Relaxed structures from a DFT study of C at the coincidence interface of Mo(110) with O-terminated α-quartz SiO2(0001)

They can include metastable forms and reference structures, such as a clean host or a free molecule. Learned potentials proposed many of the starting structures, and made any amorphous part.

A periodic cell (CMo101O72Si30), relaxed in r2SCAN with the first 35 atoms held:
204
Lattice="-5.4572 7.7176 0 -11.8239 -5.1451 0 0.0711 -0.8247 23.7967" pbc="T T T"
Mo -11.497 -1.322 0.016
Mo -6.066 6.372 0.036
Mo -10.755 -3.882 0.142
Mo -14.227 -1.244 0.085
Mo -3.311 -1.147 0.101
Mo -9.755 1.146 0.109
Mo -10.728 4.047 0.104
Mo -8.928 -1.288 0.152
Mo -15.163 1.236 0.177
Mo -4.249 1.394 0.173
Mo -5.194 3.97 0.153
Si -12.531 -2.792 21.05
Si -7.523 -2.19 21.165
Si -2.848 -1.933 21.163
Si -14.877 1.474 21.179
Si -10.098 1.715 21.177
Si -5.642 1.717 21.191
O -11.284 -2.181 21.86
O -13.486 1.748 22.001
O -7.02 1.66 22.048
O -8.462 -3.113 22.134
O -4.182 -2.129 22.053
O -1.855 1.932 22.136
O -6.837 -1.115 22.19
O -10.925 0.724 22.181
O -9.459 2.805 22.216
O -1.784 -1.354 22.317
O -4.506 1.902 22.337
O -16.039 1.476 22.351
Mo -13.236 3.101 23.634
Mo -7.103 0.399 23.694
Mo -1.542 0.508 23.728
Mo -12.432 0.595 23.664
Mo -7.851 2.904 23.659
Mo -5.852 -2.061 23.792
Mo -11.583 2.616 2.143
Mo -11.579 -5.11 2.21
Mo -9.723 -2.572 2.225
Mo -13.318 0.01 2.232
Mo -10.661 0.04 2.247
Mo -7.887 -0.015 2.248
Mo -5.199 0.029 2.207
Mo -14.244 2.583 2.199
Mo -8.791 2.585 2.152
Mo -6.113 2.609 2.201
Mo -3.332 2.587 2.225
Mo -9.712 5.153 2.213
Mo -7.015 5.176 2.205
Mo -12.466 -2.548 2.252
Mo -7.019 -2.518 2.252
Mo -2.422 0.02 2.28
Mo -4.248 5.172 2.259
Mo -9.744 1.307 4.431
Mo -6.994 1.295 4.445
Mo -10.618 3.868 4.431
Mo -7.905 3.867 4.432
Mo -10.624 -3.845 4.468
Mo -14.261 -1.265 4.475
Mo -11.54 -1.287 4.481
Mo -8.827 -1.259 4.465
Mo -6.07 -1.287 4.457
Mo -3.358 -1.268 4.458
Mo -15.177 1.309 4.459
Mo -12.448 1.31 4.457
Mo -4.253 1.291 4.462
Mo -1.535 1.302 4.467
Mo -13.35 3.876 4.455
Mo -5.17 3.861 4.45
Mo -6.074 6.439 4.468
Mo -8.822 2.569 6.647
Mo -6.047 2.558 6.624
Mo -11.54 -5.114 6.686
Mo -12.446 -2.556 6.696
Mo -9.727 -2.56 6.697
Mo -6.985 -2.566 6.678
Mo -13.359 0.006 6.681
Mo -10.643 0.016 6.694
Mo -7.901 -0.008 6.664
Mo -5.146 -0.003 6.69
Mo -2.427 0.008 6.705
Mo -14.278 2.593 6.684
Mo -11.548 2.591 6.689
Mo -3.34 2.58 6.697
Mo -9.708 5.143 6.687
Mo -6.98 5.167 6.654
Mo -4.245 5.152 6.681
Mo -7.786 3.757 8.747
Mo -10.637 -3.822 8.932
Mo -14.271 -1.283 8.943
Mo -6.085 -1.307 8.903
Mo -8.862 -1.246 8.914
Mo -15.184 1.308 8.887
Mo -12.452 1.328 8.881
Mo -9.734 1.288 8.909
Mo -6.983 1.281 8.869
Mo -4.217 1.252 8.899
Mo -13.387 3.872 8.932
Mo -5.143 3.894 8.909
Mo -6.078 6.442 8.876
Mo -11.57 -1.26 9.018
Mo -3.349 -1.321 9.025
Mo -1.53 1.291 9.023
Mo -10.597 3.9 8.988
C -8.877 4.521 10.281
Mo -11.488 -5.158 11.019
Mo -7.852 0.025 10.981
Mo -5.246 0.011 10.993
Mo -13.446 0.115 11.032
Mo -11.57 2.509 11.008
Mo -5.993 2.518 10.959
Mo -7.027 5.287 11.025
Mo -7.121 -2.442 11.066
Mo -8.98 2.53 11.134
Mo -14.257 2.608 11.144
Mo -4.321 5.189 11.136
Mo -9.647 -2.449 11.206
Mo -10.846 -0.017 11.235
Mo -2.246 0.122 11.234
Mo -3.563 2.535 11.21
Mo -10.074 5.285 11.637
O -7.262 3.316 12.415
O -10.223 -4.053 12.515
O -14.713 -0.951 12.489
O -8.733 0.912 12.665
O -4.511 -0.736 12.813
O -12.427 -0.028 12.821
O -0.662 0.217 12.812
O -12.808 2.651 12.766
O -5.748 5.295 12.773
O -10.111 -1.272 12.864
O -3.038 1.363 12.863
O -6.165 -2.769 12.992
Si -6.475 4.125 13.617
Si -13.592 -0.733 13.702
Si -11.202 -4.637 13.761
Si -9.238 -0.209 13.75
Si -3.739 0.261 13.825
Si -12.141 3.665 13.836
O -13.052 -2.109 14.291
O -15.748 1.874 14.309
O -5.403 3.2 14.379
O -8.005 -0.92 14.516
O -10.898 2.99 14.632
O -2.611 -0.531 14.658
O -7.539 4.63 14.704
O -7.778 -3.532 14.913
O -10.184 0.463 14.865
O -4.826 0.755 14.893
O -14.215 0 14.99
O -11.587 -3.903 15.154
Si -5.469 2.068 15.53
Si -7.888 -2.086 15.638
Si -15.239 1.081 15.611
Si -8.088 5.866 15.574
Si -12.599 -2.756 15.689
Si -10.588 1.793 15.672
O -4.115 -2.254 16.023
O -6.98 1.781 15.984
O -4.701 5.559 16.335
O -9.215 -2.087 16.521
O -11.907 1.461 16.514
O -2.078 1.884 16.507
O -6.615 -1.836 16.581
O -11.797 -1.773 16.693
O -14.45 1.936 16.736
O -9.419 2.207 16.701
O -4.636 2.523 16.82
O -7.191 6.165 16.872
Si -5.155 -1.988 17.221
Si -7.945 1.906 17.27
Si -10.427 -1.891 17.547
Si -5.714 6.055 17.5
Si -13.064 1.812 17.567
Si -3.209 2.41 17.551
O -4.767 -0.612 17.962
O -11.591 -5.391 18.056
O -14.733 -1.257 18.103
O -7.866 0.524 18.112
O -7.508 3.132 18.219
O -12.767 3.209 18.328
O -10.523 4.51 18.281
O -10.198 -0.56 18.44
O -10.445 -3.14 18.546
O -13.098 0.647 18.678
O -5.781 5.047 18.744
O -3.312 1.392 18.793
Si -10.974 -4.481 19.228
Si -8.824 -0.18 19.218
Si -11.515 3.673 19.249
Si -13.915 -0.581 19.314
Si -4.113 0.074 19.261
Si -6.689 3.887 19.382
O -12.972 -1.704 19.948
O -8.22 -1.518 19.872
O -10.858 2.366 19.913
O -3.026 -0.869 19.975
O -15.199 2.55 20.022
O -5.65 2.94 20.151
O -12.148 -4.163 20.28
O -5.305 0.407 20.304
O -8.979 0.832 20.443
O -6.407 -3.126 20.506
O -14.87 0.01 20.48
O -7.734 4.445 20.48

A periodic cell (CMo101O72Si30), relaxed in r2SCAN with the first 35 atoms held:
204
Lattice="-5.4572 7.7176 0 -11.8239 -5.1451 0 0.0711 -0.8247 23.7967" pbc="T T T"
Mo -11.497 -1.322 0.016
Mo -6.066 6.372 0.036
Mo -10.755 -3.882 0.142
Mo -14.227 -1.244 0.085
Mo -3.311 -1.147 0.101
Mo -9.755 1.146 0.109
Mo -10.728 4.047 0.104
Mo -8.928 -1.288 0.152
Mo -15.163 1.236 0.177
Mo -4.249 1.394 0.173
Mo -5.194 3.97 0.153
Si -12.531 -2.792 21.05
Si -7.523 -2.19 21.165
Si -2.848 -1.933 21.163
Si -14.877 1.474 21.179
Si -10.098 1.715 21.177
Si -5.642 1.717 21.191
O -11.284 -2.181 21.86
O -13.486 1.748 22.001
O -7.02 1.66 22.048
O -8.462 -3.113 22.134
O -4.182 -2.129 22.053
O -1.855 1.932 22.136
O -6.837 -1.115 22.19
O -10.925 0.724 22.181
O -9.459 2.805 22.216
O -1.784 -1.354 22.317
O -4.506 1.902 22.337
O -16.039 1.476 22.351
Mo -13.236 3.101 23.634
Mo -7.103 0.399 23.694
Mo -1.542 0.508 23.728
Mo -12.432 0.595 23.664
Mo -7.851 2.904 23.659
Mo -5.852 -2.061 23.792
Mo -11.591 2.624 2.139
Mo -11.586 -5.102 2.211
Mo -9.732 -2.559 2.226
Mo -7.027 -2.506 2.247
Mo -13.326 0.018 2.232
Mo -7.895 0.003 2.247
Mo -5.208 0.044 2.207
Mo -10.671 0.051 2.241
Mo -14.255 2.588 2.197
Mo -8.799 2.596 2.155
Mo -6.123 2.62 2.206
Mo -3.341 2.598 2.227
Mo -9.718 5.164 2.211
Mo -7.021 5.184 2.209
Mo -12.472 -2.539 2.253
Mo -2.432 0.032 2.284
Mo -4.258 5.175 2.262
Mo -6.095 -1.257 4.445
Mo -9.755 1.33 4.433
Mo -13.369 3.894 4.44
Mo -10.635 3.891 4.423
Mo -7.923 3.889 4.443
Mo -10.641 -3.829 4.468
Mo -11.554 -1.27 4.482
Mo -14.277 -1.248 4.477
Mo -8.855 -1.226 4.454
Mo -3.369 -1.243 4.453
Mo -15.191 1.325 4.458
Mo -12.459 1.319 4.453
Mo -7.019 1.326 4.456
Mo -4.283 1.324 4.471
Mo -1.548 1.321 4.468
Mo -5.191 3.882 4.466
Mo -6.089 6.45 4.472
Mo -7.05 -2.51 6.617
Mo -11.555 -5.099 6.684
Mo -12.461 -2.533 6.696
Mo -9.746 -2.539 6.699
Mo -13.373 0.021 6.684
Mo -10.658 0.043 6.706
Mo -7.946 0.049 6.675
Mo -2.445 0.035 6.693
Mo -5.192 0.056 6.675
Mo -14.298 2.608 6.675
Mo -11.571 2.6 6.657
Mo -8.843 2.62 6.681
Mo -6.112 2.616 6.684
Mo -3.361 2.604 6.696
Mo -9.732 5.195 6.655
Mo -7.006 5.179 6.686
Mo -4.267 5.168 6.692
Mo -10.769 4.006 8.752
Mo -10.638 -3.809 8.931
Mo -14.272 -1.268 8.943
Mo -8.87 -1.217 8.906
Mo -6.118 -1.239 8.876
Mo -3.366 -1.244 8.91
Mo -15.187 1.32 8.89
Mo -12.469 1.324 8.882
Mo -7.015 1.349 8.894
Mo -4.232 1.29 8.908
Mo -13.403 3.877 8.926
Mo -5.167 3.9 8.921
Mo -6.097 6.442 8.873
Mo -11.561 -1.235 9.031
Mo -1.525 1.318 9.008
Mo -9.742 1.363 9.022
Mo -7.958 3.858 8.988
C -9.684 3.216 10.276
Mo -11.477 -5.157 11.017
Mo -7.1 -2.493 11.02
Mo -7.856 0.017 10.992
Mo -5.252 0.008 10.973
Mo -13.423 0.1 11.038
Mo -11.54 2.47 11.027
Mo -5.992 2.475 11.03
Mo -6.995 5.274 10.999
Mo -9.577 5.188 11.12
Mo -4.282 5.18 11.116
Mo -9.536 -2.499 11.232
Mo -2.238 0.07 11.185
Mo -3.476 2.512 11.178
Mo -14.224 2.587 11.159
Mo -10.826 -0.084 11.277
Mo -8.527 2.429 11.65
O -10.204 -4.128 12.517
O -14.703 -0.993 12.49
O -11.318 4.453 12.533
O -4.325 -0.926 12.606
O -5.738 5.098 12.716
O -12.388 -0.173 12.818
O -0.651 0.125 12.818
O -8.616 0.728 12.837
O -3.018 1.288 12.8
O -12.791 2.431 12.799
O -10.079 -1.384 12.909
O -6.942 2.784 12.932
Si -11.18 -4.728 13.749
Si -13.577 -0.822 13.71
Si -3.746 0.143 13.701
Si -11.91 3.451 13.703
Si -9.174 -0.404 13.845
Si -6.293 4.01 13.768
O -13.109 -2.213 14.334
O -15.771 1.747 14.289
O -7.902 -1.114 14.529
O -10.653 2.743 14.454
O -4.932 0.704 14.628
O -5.109 3.333 14.633
O -2.665 -0.558 14.664
O -7.39 4.633 14.763
O -7.378 -3.611 14.85
O -14.148 -0.037 14.992
O -10.072 0.247 15.015
O -11.51 -3.958 15.126
Si -5.332 1.988 15.509
Si -15.186 1.033 15.607
Si -8.015 5.852 15.594
Si -12.498 -2.812 15.695
Si -7.712 -2.252 15.655
Si -10.453 1.673 15.664
O -6.858 1.794 15.976
O -9.475 5.385 16.083
O -4.606 5.538 16.421
O -9.07 -2.393 16.493
O -11.818 1.505 16.474
O -11.62 -1.789 16.586
O -6.521 -1.869 16.653
O -1.859 1.8 16.653
O -14.367 1.962 16.652
O -9.308 2.16 16.687
O -4.451 2.175 16.825
O -7.105 6.237 16.862
Si -5.051 -2.017 17.276
Si -7.82 1.933 17.261
Si -10.274 -1.951 17.471
Si -13.001 1.817 17.512
Si -5.648 6.09 17.53
Si -3.066 2.312 17.606
O -11.5 -5.351 18.049
O -4.668 -0.613 17.966
O -14.708 -1.305 18.081
O -9.994 -0.557 18.244
O -7.698 0.597 18.172
O -7.431 3.211 18.165
O -12.721 3.21 18.293
O -10.448 4.498 18.353
O -10.422 -3.078 18.598
O -13.074 0.625 18.597
O -5.762 5.118 18.804
O -3.205 1.388 18.913
Si -10.936 -4.443 19.245
Si -8.728 -0.151 19.179
Si -13.898 -0.58 19.278
Si -4.07 0.083 19.288
Si -11.5 3.666 19.26
Si -6.663 3.923 19.39
O -8.181 -1.499 19.863
O -10.887 2.345 19.925
O -12.962 -1.684 19.958
O -2.998 -0.881 19.981
O -15.171 2.59 20.052
O -5.647 2.94 20.148
O -12.139 -4.156 20.275
O -5.287 0.408 20.305
O -14.861 0.039 20.425
O -8.998 0.83 20.411
O -6.417 -3.143 20.515
O -7.732 4.437 20.488

A periodic cell (CMo101O72Si30), relaxed in r2SCAN with the first 35 atoms held:
204
Lattice="-5.4572 7.7176 0 -11.8239 -5.1451 0 0.0711 -0.8247 23.7967" pbc="T T T"
Mo -11.497 -1.322 0.016
Mo -6.066 6.372 0.036
Mo -10.755 -3.882 0.142
Mo -14.227 -1.244 0.085
Mo -3.311 -1.147 0.101
Mo -9.755 1.146 0.109
Mo -10.728 4.047 0.104
Mo -8.928 -1.288 0.152
Mo -15.163 1.236 0.177
Mo -4.249 1.394 0.173
Mo -5.194 3.97 0.153
Si -12.531 -2.792 21.05
Si -7.523 -2.19 21.165
Si -2.848 -1.933 21.163
Si -14.877 1.474 21.179
Si -10.098 1.715 21.177
Si -5.642 1.717 21.191
O -11.284 -2.181 21.86
O -13.486 1.748 22.001
O -7.02 1.66 22.048
O -8.462 -3.113 22.134
O -4.182 -2.129 22.053
O -1.855 1.932 22.136
O -6.837 -1.115 22.19
O -10.925 0.724 22.181
O -9.459 2.805 22.216
O -1.784 -1.354 22.317
O -4.506 1.902 22.337
O -16.039 1.476 22.351
Mo -13.236 3.101 23.634
Mo -7.103 0.399 23.694
Mo -1.542 0.508 23.728
Mo -12.432 0.595 23.664
Mo -7.851 2.904 23.659
Mo -5.852 -2.061 23.792
Mo -11.586 2.62 2.143
Mo -11.583 -5.106 2.208
Mo -9.724 -2.566 2.223
Mo -7.016 -2.51 2.246
Mo -13.323 0.015 2.229
Mo -10.667 0.043 2.241
Mo -7.891 -0.005 2.249
Mo -5.201 0.039 2.209
Mo -14.248 2.586 2.198
Mo -8.795 2.591 2.156
Mo -6.121 2.617 2.205
Mo -3.34 2.597 2.225
Mo -9.714 5.157 2.216
Mo -7.019 5.182 2.213
Mo -12.471 -2.543 2.256
Mo -2.429 0.03 2.283
Mo -4.254 5.173 2.262
Mo -6.078 -1.271 4.449
Mo -9.741 1.321 4.439
Mo -13.354 3.883 4.447
Mo -10.624 3.879 4.436
Mo -10.63 -3.839 4.464
Mo -14.273 -1.253 4.486
Mo -11.546 -1.276 4.475
Mo -3.368 -1.255 4.466
Mo -8.827 -1.241 4.455
Mo -15.184 1.313 4.46
Mo -12.445 1.312 4.453
Mo -7.006 1.314 4.451
Mo -4.277 1.314 4.476
Mo -1.549 1.316 4.462
Mo -7.916 3.88 4.45
Mo -5.185 3.874 4.467
Mo -6.09 6.442 4.474
Mo -14.257 2.576 6.647
Mo -11.562 -5.109 6.672
Mo -7.001 -2.551 6.675
Mo -12.456 -2.542 6.695
Mo -9.724 -2.532 6.672
Mo -13.361 0.009 6.699
Mo -10.645 0.033 6.687
Mo -7.909 0.017 6.671
Mo -5.184 0.035 6.681
Mo -2.445 0.027 6.699
Mo -11.555 2.596 6.687
Mo -8.824 2.606 6.68
Mo -6.102 2.602 6.688
Mo -3.36 2.594 6.703
Mo -9.729 5.165 6.687
Mo -7.001 5.173 6.689
Mo -4.273 5.168 6.704
Mo -10.504 -3.881 8.734
Mo -6.087 -1.296 8.912
Mo -3.374 -1.255 8.913
Mo -14.329 -1.246 8.934
Mo -8.878 -1.238 8.923
Mo -15.215 1.306 8.935
Mo -12.47 1.317 8.879
Mo -9.734 1.303 8.913
Mo -7.041 1.326 8.902
Mo -4.239 1.282 8.905
Mo -10.629 3.876 8.94
Mo -5.19 3.89 8.947
Mo -6.088 6.48 8.915
Mo -1.513 1.385 9.048
Mo -13.373 3.893 8.957
Mo -7.939 3.897 8.951
Mo -11.593 -1.298 9.099
C -11.706 -3.002 10.302
Mo -11.54 2.492 10.935
Mo -11.567 -4.869 11.048
Mo -7.903 -0.064 10.986
Mo -5.231 0.041 10.956
Mo -7.022 5.31 10.953
Mo -7.105 -2.385 11.121
Mo -13.433 0.133 11.095
Mo -5.992 2.415 11.055
Mo -4.312 5.108 11.115
Mo -9.83 -2.46 11.194
Mo -2.369 -0.004 11.16
Mo -10.807 0.097 11.242
Mo -14.279 2.549 11.152
Mo -3.545 2.556 11.226
Mo -8.811 2.78 11.274
Mo -9.78 4.973 11.282
O -14.67 -0.971 12.523
O -4.095 -0.806 12.5
O -10.115 -4.159 12.594
O -8.95 0.779 12.584
O -12.749 2.9 12.615
O -7.202 2.864 12.722
O -5.807 5.087 12.675
O -5.845 -2.734 12.837
O -2.944 1.386 12.83
O -10.221 -1.382 12.91
O -12.466 0.101 12.924
O -0.593 0.086 12.88
Si -3.673 0.228 13.707
Si -11.913 3.757 13.723
Si -6.468 3.984 13.657
Si -11.118 -4.758 13.801
Si -13.559 -0.764 13.754
Si -9.325 -0.312 13.754
O -12.95 -2.15 14.266
O -15.731 1.701 14.33
O -8.016 -0.944 14.466
O -10.753 2.904 14.47
O -5.298 3.266 14.503
O -4.932 0.696 14.594
O -2.646 -0.509 14.698
O -7.52 4.639 14.679
O -7.499 -3.469 14.857
O -10.191 0.38 14.919
O -14.205 -0.148 15.097
O -11.475 -3.963 15.164
Si -5.396 1.973 15.463
Si -7.791 -2.072 15.611
Si -10.527 1.786 15.626
Si -8.07 5.855 15.57
Si -12.478 -2.791 15.663
Si -15.216 0.971 15.667
O -4.088 -2.292 16.038
O -6.897 1.73 15.975
O -4.67 5.495 16.433
O -9.109 -2.212 16.501
O -11.862 1.585 16.479
O -1.91 1.844 16.545
O -11.671 -1.769 16.62
O -6.563 -1.713 16.576
O -9.342 2.203 16.638
O -14.422 1.915 16.715
O -4.48 2.257 16.74
O -7.162 6.164 16.859
Si -5.121 -1.968 17.229
Si -7.876 1.918 17.242
Si -10.328 -1.916 17.505
Si -13.035 1.818 17.545
Si -3.094 2.339 17.536
Si -5.707 6.064 17.536
O -11.567 -5.371 18.049
O -4.688 -0.603 17.961
O -14.721 -1.3 18.074
O -7.795 0.576 18.145
O -7.454 3.177 18.162
O -10.552 4.52 18.278
O -10.099 -0.558 18.354
O -12.786 3.198 18.356
O -10.419 -3.122 18.553
O -13.056 0.604 18.606
O -3.219 1.384 18.827
O -5.802 5.105 18.818
Si -10.957 -4.465 19.228
Si -8.776 -0.162 19.204
Si -13.903 -0.59 19.276
Si -4.066 0.089 19.27
Si -11.525 3.673 19.257
Si -6.696 3.902 19.389
O -8.186 -1.508 19.86
O -10.848 2.367 19.907
O -12.97 -1.699 19.95
O -2.996 -0.868 19.983
O -15.192 2.568 20.036
O -5.665 2.94 20.15
O -12.14 -4.155 20.274
O -5.275 0.419 20.296
O -14.855 0.033 20.431
O -8.987 0.82 20.444
O -6.406 -3.139 20.525
O -7.767 4.426 20.48

A periodic cell (CMo101O72Si30), relaxed in r2SCAN with the first 35 atoms held:
204
Lattice="-5.4572 7.7176 0 -11.8239 -5.1451 0 0.0711 -0.8247 23.7967" pbc="T T T"
Mo -11.497 -1.322 0.016
Mo -6.066 6.372 0.036
Mo -10.755 -3.882 0.142
Mo -14.227 -1.244 0.085
Mo -3.311 -1.147 0.101
Mo -9.755 1.146 0.109
Mo -10.728 4.047 0.104
Mo -8.928 -1.288 0.152
Mo -15.163 1.236 0.177
Mo -4.249 1.394 0.173
Mo -5.194 3.97 0.153
Si -12.531 -2.792 21.05
Si -7.523 -2.19 21.165
Si -2.848 -1.933 21.163
Si -14.877 1.474 21.179
Si -10.098 1.715 21.177
Si -5.642 1.717 21.191
O -11.284 -2.181 21.86
O -13.486 1.748 22.001
O -7.02 1.66 22.048
O -8.462 -3.113 22.134
O -4.182 -2.129 22.053
O -1.855 1.932 22.136
O -6.837 -1.115 22.19
O -10.925 0.724 22.181
O -9.459 2.805 22.216
O -1.784 -1.354 22.317
O -4.506 1.902 22.337
O -16.039 1.476 22.351
Mo -13.236 3.101 23.634
Mo -7.103 0.399 23.694
Mo -1.542 0.508 23.728
Mo -12.432 0.595 23.664
Mo -7.851 2.904 23.659
Mo -5.852 -2.061 23.792
Mo -11.588 2.622 2.139
Mo -11.584 -5.101 2.207
Mo -9.726 -2.561 2.223
Mo -7.021 -2.507 2.249
Mo -13.324 0.016 2.226
Mo -10.667 0.048 2.243
Mo -7.892 0 2.245
Mo -5.204 0.041 2.206
Mo -14.251 2.589 2.196
Mo -8.797 2.596 2.156
Mo -6.122 2.62 2.204
Mo -3.341 2.596 2.224
Mo -9.718 5.16 2.213
Mo -7.021 5.186 2.208
Mo -12.471 -2.54 2.253
Mo -2.431 0.031 2.28
Mo -4.256 5.178 2.262
Mo -6.084 -1.264 4.447
Mo -9.748 1.327 4.435
Mo -7.011 1.321 4.446
Mo -13.358 3.891 4.444
Mo -10.625 3.888 4.43
Mo -7.92 3.891 4.445
Mo -10.637 -3.834 4.468
Mo -11.55 -1.274 4.475
Mo -14.273 -1.247 4.475
Mo -8.838 -1.24 4.457
Mo -3.372 -1.247 4.463
Mo -15.188 1.324 4.452
Mo -12.452 1.324 4.452
Mo -4.276 1.319 4.469
Mo -1.549 1.321 4.462
Mo -5.19 3.882 4.46
Mo -6.091 6.45 4.473
Mo -11.552 -5.088 6.671
Mo -12.461 -2.536 6.688
Mo -9.732 -2.54 6.688
Mo -7.006 -2.537 6.66
Mo -13.373 0.019 6.669
Mo -10.659 0.026 6.673
Mo -7.922 0.032 6.66
Mo -5.188 0.041 6.677
Mo -2.442 0.034 6.694
Mo -14.28 2.609 6.674
Mo -11.558 2.608 6.671
Mo -8.826 2.623 6.66
Mo -6.097 2.617 6.673
Mo -3.364 2.605 6.689
Mo -9.733 5.182 6.684
Mo -7.002 5.185 6.679
Mo -4.267 5.179 6.687
Mo -10.625 -3.805 8.914
Mo -14.293 -1.258 8.944
Mo -6.109 -1.254 8.909
Mo -8.862 -1.248 8.871
Mo -3.381 -1.248 8.928
Mo -15.203 1.336 8.875
Mo -12.485 1.312 8.855
Mo -9.726 1.339 8.912
Mo -4.222 1.288 8.891
Mo -7.009 1.351 8.862
Mo -13.385 3.891 8.927
Mo -10.638 3.907 8.91
Mo -5.173 3.918 8.921
Mo -6.091 6.474 8.871
Mo -11.562 -1.26 9.008
Mo -1.525 1.341 8.997
Mo -7.939 3.91 8.966
Mo -5.225 0.027 10.946
Mo -11.57 2.492 10.894
Mo -11.487 -5.084 11.016
Mo -7.962 0.095 10.966
C -9.864 1.319 10.987
Mo -5.948 2.466 11
Mo -6.978 5.388 10.952
Mo -7.094 -2.42 11.074
Mo -13.52 0.131 11.056
Mo -4.322 5.208 11.126
Mo -9.539 -2.472 11.235
Mo -2.245 0.106 11.173
Mo -14.219 2.577 11.153
Mo -3.538 2.559 11.205
Mo -9.824 4.973 11.316
Mo -10.934 -0.27 11.387
Mo -8.675 2.882 11.421
O -10.17 -4.106 12.513
O -14.76 -0.979 12.525
O -4.159 -0.853 12.509
O -12.705 2.625 12.727
O -7.097 3.037 12.686
O -5.743 5.215 12.726
O -5.945 -2.847 12.833
O -12.446 -0.173 12.834
O -0.624 0.186 12.837
O -2.984 1.359 12.808
O -8.268 0.666 12.91
O -10.03 -1.366 12.963
Si -13.628 -0.836 13.735
Si -3.709 0.194 13.685
Si -11.913 3.608 13.747
Si -6.365 4.092 13.694
Si -11.146 -4.691 13.758
Si -9.049 -0.363 13.852
O -13.119 -2.214 14.35
O -15.728 1.788 14.294
O -10.656 2.853 14.459
O -5.228 3.288 14.5
O -4.958 0.697 14.563
O -7.918 -1.17 14.653
O -2.667 -0.509 14.69
O -7.433 4.672 14.738
O -10.023 0.347 14.933
O -7.458 -3.683 14.95
O -14.183 -0.054 15.019
O -11.47 -3.919 15.137
Si -5.366 1.982 15.445
Si -15.196 1.047 15.62
Si -10.442 1.736 15.621
Si -8.043 5.882 15.598
Si -12.482 -2.796 15.708
Si -7.756 -2.315 15.755
O -6.863 1.773 15.976
O -4.045 -2.308 16.078
O -11.807 1.504 16.433
O -4.646 5.558 16.392
O -9.1 -2.437 16.609
O -11.629 -1.75 16.595
O -6.55 -1.941 16.741
O -1.828 1.796 16.674
O -14.37 1.94 16.683
O -9.312 2.199 16.679
O -4.411 2.226 16.7
O -7.133 6.235 16.875
Si -5.057 -2.037 17.299
Si -7.833 1.933 17.253
Si -10.317 -1.935 17.528
Si -12.973 1.802 17.495
Si -5.668 6.097 17.528
Si -3.072 2.324 17.568
O -4.687 -0.622 17.974
O -11.512 -5.349 18.056
O -14.715 -1.299 18.067
O -7.722 0.592 18.16
O -7.417 3.2 18.161
O -10.028 -0.537 18.287
O -12.693 3.195 18.279
O -10.403 4.482 18.38
O -13.041 0.606 18.581
O -10.512 -3.047 18.661
O -5.761 5.115 18.796
O -3.261 1.401 18.87
Si -8.737 -0.145 19.189
Si -10.965 -4.449 19.268
Si -13.891 -0.581 19.262
Si -4.084 0.083 19.285
Si -11.488 3.66 19.259
Si -6.661 3.922 19.386
O -12.973 -1.699 19.949
O -8.19 -1.495 19.87
O -10.896 2.334 19.933
O -3.001 -0.863 19.991
O -15.181 2.595 20.058
O -5.646 2.946 20.155
O -12.164 -4.185 20.308
O -5.297 0.407 20.307
O -14.848 0.047 20.411
O -8.983 0.844 20.42
O -6.423 -3.143 20.505
O -7.734 4.442 20.478
